Relaxed surfaces of SnHf3O8 (P-1)

Miller indices refer to the conventional cell with roughly a = 5.1 Å, b = 5.3 Å, c = 10.4 Å, alpha = 89.9°, beta = 89.9°, gamma = 81.0°. A slab's termination, or an adsorbate's site, needn't be the most stable one. Unless it was free, the lattice is the bulk crystal's, which may come from another functional.

A (1-13) slab (30 Hf, 80 O and 10 Sn atoms), relaxed in r2SCAN+rVV10:
120
Lattice="7.8835 0 0 -3.3831 14.3688 0 0 0 28.2129" pbc="T T F"
O 0.685 13.294 7.513
O 0.762 9.437 7.947
O 2.76 1.531 8.031
O -1.601 12.299 8.122
Hf 0.132 11.29 8.193
O 5.799 1.521 8.596
O 3.312 4.352 8.769
O -0.008 4.508 8.768
Sn 2.031 13.892 8.826
Hf -1.203 14.127 8.767
O -0.956 7.352 9.061
Hf 3.96 2.555 9.171
O 1.66 11.851 9.332
O 0.522 0.692 9.433
Hf -0.356 2.558 9.514
O 2.181 7.263 9.59
Hf 1.801 5.214 9.733
Hf 0.493 8.534 9.662
Sn 6.395 5.638 9.876
O -0.571 10.396 9.901
O 3.838 0.098 9.957
O 4.154 10.5 10.043
O 5.77 3.675 10.062
O 1.374 3.169 10.417
O 3.184 13.449 10.375
Hf 3.785 8.432 10.613
O 4.793 6.595 10.683
O -1.606 13.195 10.832
O 1.989 9.497 10.939
O 0.143 5.81 11.04
Sn -2.045 11.117 11.041
Hf 2.551 11.459 11.119
O 3.791 2.265 11.217
O 7.04 1.784 11.355
Hf -3.276 14.27 11.513
O 2.721 5.042 11.565
O 5.393 9.193 11.722
Hf 3.524 0.045 12
O 1.155 12.653 12.091
O 4.309 12.097 12.2
Hf 5.548 2.849 12.263
Sn 2.115 3.156 12.304
O 1.71 1.096 12.429
O 5.911 4.833 12.374
O 3.274 7.756 12.439
O 0.088 8.181 12.357
Hf 4.196 5.87 12.707
O -0.921 10.964 12.739
O 4.951 0.921 13.044
Hf -0.243 6.023 13.028
O 0.64 4.116 13.228
O 2.26 10.728 13.297
O 3.807 3.645 13.416
Sn 1.761 8.697 13.405
O 5.852 7.075 13.489
Hf -1.553 9.039 13.505
O 4.149 14.183 13.585
O -0.562 13.564 13.778
Hf 0.471 11.787 13.905
O 6.412 2.666 14.103
O 1.333 6.769 14.11
Hf 3.891 12.016 14.307
O 4.924 10.24 14.434
O 0.214 9.62 14.627
Hf 1.415 0.396 14.707
O 1.893 2.359 14.724
Sn 5.984 0.737 14.808
O 3.938 5.79 14.797
O 2.102 13.076 14.916
O -0.778 5.319 14.984
Hf 0.105 3.412 15.185
O 2.795 8.514 15.169
Hf 3.549 3.565 15.506
O -2.6 12.84 15.474
O 4.472 1.679 15.774
O 1.834 4.602 15.839
O -1.848 8.339 15.783
O -0.227 1.254 15.856
Sn 5.63 6.279 15.909
Hf 2.198 6.585 15.949
O 0.054 11.706 16.013
O 3.208 11.151 16.122
Hf 4.222 9.389 16.213
O 2.352 0.242 16.49
O 5.025 4.393 16.648
Hf -0.246 9.533 16.7
O 0.705 7.651 16.858
O 3.954 7.169 16.996
Hf 1.811 12.344 17.094
O -0.281 3.625 17.173
Sn -1.476 12.687 17.172
O 2.373 14.307 17.274
O -1.915 10.608 17.381
O 2.952 2.84 17.53
Hf 3.96 1.002 17.6
O 6.371 6.266 17.796
O 1.178 10.354 17.838
O 1.975 5.759 18.151
O 0.208 13.304 18.17
Sn 1.35 3.797 18.337
O 3.907 9.337 18.256
O -2.951 13.407 18.312
Hf 5.945 4.221 18.48
Hf 7.252 0.9 18.551
O 5.564 2.172 18.623
Hf 0.218 6.877 18.699
O -0.66 8.743 18.78
O 2.702 11.952 18.88
Hf 3.786 6.88 19.042
O 0.818 2.083 19.152
O -0.13 4.927 19.444
O 4.434 5.083 19.444
Hf 5.566 9.676 19.446
Sn 2.331 9.911 19.387
O 1.947 7.914 19.617
Hf 4.23 12.514 20.02
O -1.92 11.505 20.091
O 4.985 7.904 20.182
O 3.6 14.366 20.266
O 3.678 10.509 20.699

A (01-2) slab (18 Hf, 48 O and 6 Sn atoms), relaxed in r2SCAN+rVV10:
72
Lattice="5.1098 0 0 -1.6583 14.6562 0 0 0 24.7624" pbc="T T F"
O 1.606 5.391 7.515
O 0.868 12.677 7.505
O -0.023 0.92 7.657
O -0.831 8.15 7.669
O 4.251 4.302 7.84
O 3.468 11.644 7.855
Sn 3.713 2.354 8.092
Hf 3.226 6.245 8.137
Hf 2.957 9.678 8.072
Hf 2.448 13.613 8.124
O 2.809 0.553 8.521
O 2.026 7.867 8.547
O 1.882 2.873 8.676
O 1.103 10.177 8.714
Hf 0.823 4.54 9.145
Hf 0.023 11.907 9.134
Sn 0.364 8.359 9.528
O -1.021 13.73 9.466
Hf 1.154 1.044 9.577
O -0.27 6.393 9.613
O 4.755 2.566 9.814
O 3.921 9.823 9.782
O 2.503 5.491 9.905
O 1.714 12.9 9.9
O 2.348 1.589 11.167
O 1.518 8.867 11.164
O 0.131 4.463 11.343
O -0.765 11.82 11.302
O 0.017 0.578 11.492
Hf 3.708 5.946 11.503
O -0.83 7.944 11.572
Sn 2.811 13.241 11.575
Hf 4.053 2.567 11.81
Hf 3.221 9.886 11.801
O 2.902 4.121 12.279
O 2.003 11.434 12.272
O 1.979 6.49 12.49
O 1.08 13.804 12.484
Hf 1.587 0.702 12.952
Hf 0.761 8.039 12.962
Sn 1.171 4.683 13.187
O -0.298 9.981 13.19
O 0.513 2.691 13.271
Hf 0.274 11.979 13.26
O -1.258 13.462 13.419
O -0.363 6.104 13.461
O 3.293 1.679 13.595
O 2.464 9.058 13.598
O 0.885 0.702 14.948
O 2.268 5.025 14.863
O 1.479 12.433 14.858
O 0.061 8.102 14.98
O -0.858 11.531 15.149
Hf 4.486 2.224 15.185
Sn 3.618 9.566 15.235
O -0.107 4.195 15.296
Hf 3.959 6.017 15.629
Hf 3.159 13.385 15.617
O 2.879 7.747 16.048
O 3.758 0.396 16.086
O 2.831 2.715 16.241
O 1.956 10.058 16.215
Hf 1.534 4.312 16.638
Hf 0.756 11.68 16.626
Sn 1.927 0.914 16.67
Hf 1.025 8.247 16.69
O 0.514 6.281 16.907
O -0.269 13.622 16.923
O 0.553 2.348 17.106
O -0.297 9.774 17.093
O 2.376 12.533 17.247
O 3.114 5.248 17.257

A (010) slab (12 Hf, 32 O and 4 Sn atoms), relaxed in r2SCAN+rVV10 with the first 20 atoms held:
48
Lattice="5.1098 0 0 -0.1991 10.2213 0 0 0 25.2983" pbc="T T F"
O 3.356 0.993 10.705
O 3.275 6.047 10.753
Hf 1.579 4.949 11.107
Hf 1.473 10.079 11.109
Hf 4.412 7.529 11.53
Sn 4.422 2.443 11.606
O 2.737 3.534 11.905
O 2.721 8.646 11.904
O 0.875 1.318 12.436
O 0.871 6.397 12.502
O 0.389 3.917 12.796
O 0.385 8.996 12.862
O 3.649 1.667 13.394
O 3.633 6.779 13.393
Sn 1.948 7.87 13.692
Hf 1.958 2.784 13.769
Hf 4.897 0.235 14.189
Hf 4.791 5.365 14.192
O 3.095 4.267 14.546
O 3.014 9.32 14.593
O 0.096 4.062 7.664
O -0.048 9.005 7.679
O 2.98 1.544 7.947
O 2.829 6.602 7.939
Sn 1.321 7.81 8.448
Hf 1.379 2.736 8.496
Hf 4.138 0.135 8.829
Hf 4.046 5.237 8.82
O 2.51 4.077 9.329
O 2.389 9.185 9.344
O 0.65 1.212 9.572
O 0.49 6.422 9.707
O 0.107 3.728 10.217
O -0.069 9.002 10.315
O 1.329 1.312 14.983
O 1.154 6.586 15.081
O 0.77 3.891 15.592
O 0.61 9.101 15.727
O 3.981 1.128 15.955
O 3.859 6.237 15.969
Hf 2.324 5.076 16.478
Hf 2.232 10.179 16.469
Hf -0.119 7.577 16.802
Sn 5.049 2.503 16.851
O 3.541 3.711 17.36
O 3.39 8.769 17.351
O 1.308 1.308 17.62
O 1.164 6.252 17.635

A (1-13) slab (30 Hf, 80 O and 10 Sn atoms), relaxed in r2SCAN+rVV10:
120
Lattice="7.8835 0 0 -3.3831 14.3688 0 0 0 28.2811" pbc="T T F"
O 3.889 2.385 7.606
O 2.811 5.107 8.071
O 0.782 12.926 8.109
Hf 3.558 0.386 8.383
O 5.86 5.045 8.504
Sn 2.232 3.339 8.746
O 1.739 1.377 8.787
Hf 5.404 3.115 8.81
O 3.356 7.976 8.803
O 0.142 8.151 8.823
O -0.991 10.921 9.139
Hf 4.08 6.203 9.177
O 5.172 1.015 9.265
O 0.558 4.23 9.427
Hf -0.284 6.159 9.468
O 5.847 7.26 9.687
O 2.218 10.834 9.726
Sn 1.851 8.765 9.825
Hf 0.463 11.986 9.847
O 3.908 3.64 9.963
Hf -1.44 9.192 10
O 4.115 14.055 10.017
O -0.423 13.878 10.111
O 6.539 2.706 10.422
O 1.416 6.771 10.501
Hf 3.81 12.017 10.69
O 4.842 10.22 10.782
Hf 1.35 0.432 10.899
Sn 5.972 0.728 11.097
O 1.809 2.467 11.112
O 0.233 9.474 11.069
O 3.968 5.911 11.205
O 2.042 13.093 11.235
O -0.818 5.456 11.318
Hf 0.14 3.524 11.58
O 2.8 8.6 11.649
O -2.488 12.834 11.658
Hf 3.549 3.605 12.02
O 4.498 1.767 12.058
O -0.259 1.281 12.22
O 1.798 4.709 12.244
O -1.884 8.359 12.164
O 0.048 11.736 12.296
Sn 5.597 6.333 12.413
Hf 2.183 6.7 12.407
O 3.335 11.295 12.542
Hf 4.253 9.437 12.698
O 2.394 0.233 12.77
O 5.081 4.43 13.052
Hf -0.207 9.596 13.083
O 0.736 7.756 13.287
Hf 1.783 12.345 13.331
Sn -1.531 12.683 13.384
O 3.977 7.212 13.483
O 2.248 14.326 13.545
O -0.156 3.439 13.664
O -1.979 10.658 13.67
O 2.932 2.878 13.853
Hf 3.873 1.004 13.956
O 1.274 10.416 14.121
O -1.324 6.149 14.16
Hf 7.343 1.192 14.325
O -2.982 13.687 14.428
O 1.929 5.907 14.611
O 0.106 13.126 14.617
O 5.585 2.239 14.736
O 3.856 9.353 14.798
Sn 1.481 3.882 14.897
Hf 6.05 4.22 14.95
O -0.786 8.809 14.994
Hf 0.157 6.969 15.198
O 2.752 12.135 15.229
O 0.939 1.963 15.511
Hf 3.58 7.128 15.583
O 4.498 5.27 15.739
Hf -2.234 9.865 15.874
Sn 2.237 10.232 15.868
O -0.098 4.829 15.985
O -1.848 11.856 16.038
O 3.592 0.915 16.061
O 1.834 8.206 16.117
O 6.718 0.429 16.223
Hf 4.284 12.96 16.261
O 2.438 3.731 16.623
O 5.033 7.965 16.632
Hf -0.19 13.041 16.702
O 5.791 3.472 17.046
O 0.767 11.109 16.963
O 3.865 10.654 17.076
Sn 5.245 1.468 17.184
O -0.284 7.091 17.212
O -1.86 14.098 17.169
Hf 1.983 1.764 17.382
O 2.992 6.345 17.499
Hf 4.023 4.548 17.591
O -1.466 9.794 17.781
O 1.294 13.859 17.859
O 0.373 2.687 18.17
O 3.718 2.51 18.264
Hf 1.39 7.373 18.282
O 3.925 12.925 18.318
Hf -0.514 4.579 18.434
Sn 5.983 7.8 18.456
O 5.615 5.731 18.556
O 1.986 9.305 18.594
Hf 0.234 10.406 18.813
O -0.608 12.335 18.854
O 6.045 1.181 19.016
O 0.941 5.644 19.142
Hf 3.753 10.362 19.104
O 1.594 0.82 19.494
O -0.192 8.414 19.458
O 4.477 8.589 19.479
Sn -2.282 13.226 19.535
Hf 2.429 13.45 19.472
O 1.973 11.52 19.777
Hf -0.225 1.811 19.898
O -0.832 3.639 20.173
O 5.023 11.458 20.21
O 3.945 14.18 20.675

A (1-10) slab (18 Hf, 48 O and 6 Sn atoms), relaxed in r2SCAN+rVV10:
72
Lattice="7.8835 0 0 0.0879 10.2229 0 0 0 25.8406" pbc="T T F"
O 0.782 4.151 7.632
O 3.778 1.323 7.688
O 7.025 1.259 7.949
Hf 2.185 2.862 7.997
O 3.91 3.939 8.111
Sn 5.445 2.389 8.178
O 1.625 1.25 8.947
O 6.674 8.842 9.043
O 6.432 3.753 9.301
O 1.747 6.311 9.293
Hf 7.807 0.067 9.438
Hf 0.236 4.878 9.445
O 4.927 6.7 9.46
Hf 3.362 0.272 9.601
Hf 3.567 5.407 9.657
O 1.815 9.135 9.702
O 1.882 3.663 9.91
O 4.961 1.629 9.961
Sn 5.949 7.904 10.667
O 7.499 6.459 10.754
O 4.476 9.288 10.893
O 7.632 1.43 11.014
Hf 1.453 7.601 11.017
O 4.434 4.225 11.068
Hf 5.902 2.884 11.297
O 2.818 1.132 11.363
O 7.745 4.008 11.498
O 2.937 6.23 11.498
O 7.601 9.075 11.464
Sn 1.413 2.547 11.603
O 5.492 1.34 12.512
O 2.416 8.849 12.493
O 5.497 6.65 12.552
Hf 3.841 0.028 12.869
O 2.438 3.693 12.867
Hf 3.879 5.056 12.913
Hf 7.249 5.502 12.928
Hf 7.2 0.307 12.972
O 0.807 6.865 12.973
O 0.829 1.709 13.348
O 5.632 3.908 13.289
O 5.636 9.218 13.329
Sn 1.832 8.011 14.238
O 0.308 4.327 14.343
O 3.383 6.55 14.342
O 3.527 1.483 14.377
Hf 5.226 7.674 14.544
O 0.427 9.425 14.477
Hf 1.792 2.957 14.824
O 6.695 6.332 14.772
O 3.497 9.128 14.827
O 6.652 1.27 14.947
O 3.63 4.099 15.086
Sn 5.18 2.653 15.174
O 1.363 6.895 15.931
O 6.167 8.929 15.88
O 1.43 1.423 16.139
Hf 7.678 0.062 16.24
Hf 7.562 5.151 16.184
Hf 3.233 0.268 16.403
O 6.202 3.857 16.381
Hf 3.009 5.68 16.395
O 1.498 4.246 16.548
O 4.696 6.805 16.54
O 4.454 1.716 16.798
O 1.62 9.308 16.894
O 7.218 6.619 17.73
Sn 5.683 8.169 17.663
Hf 1.06 7.696 17.843
O 4.104 9.299 17.892
O 2.463 6.407 18.208
O 7.35 9.234 18.152
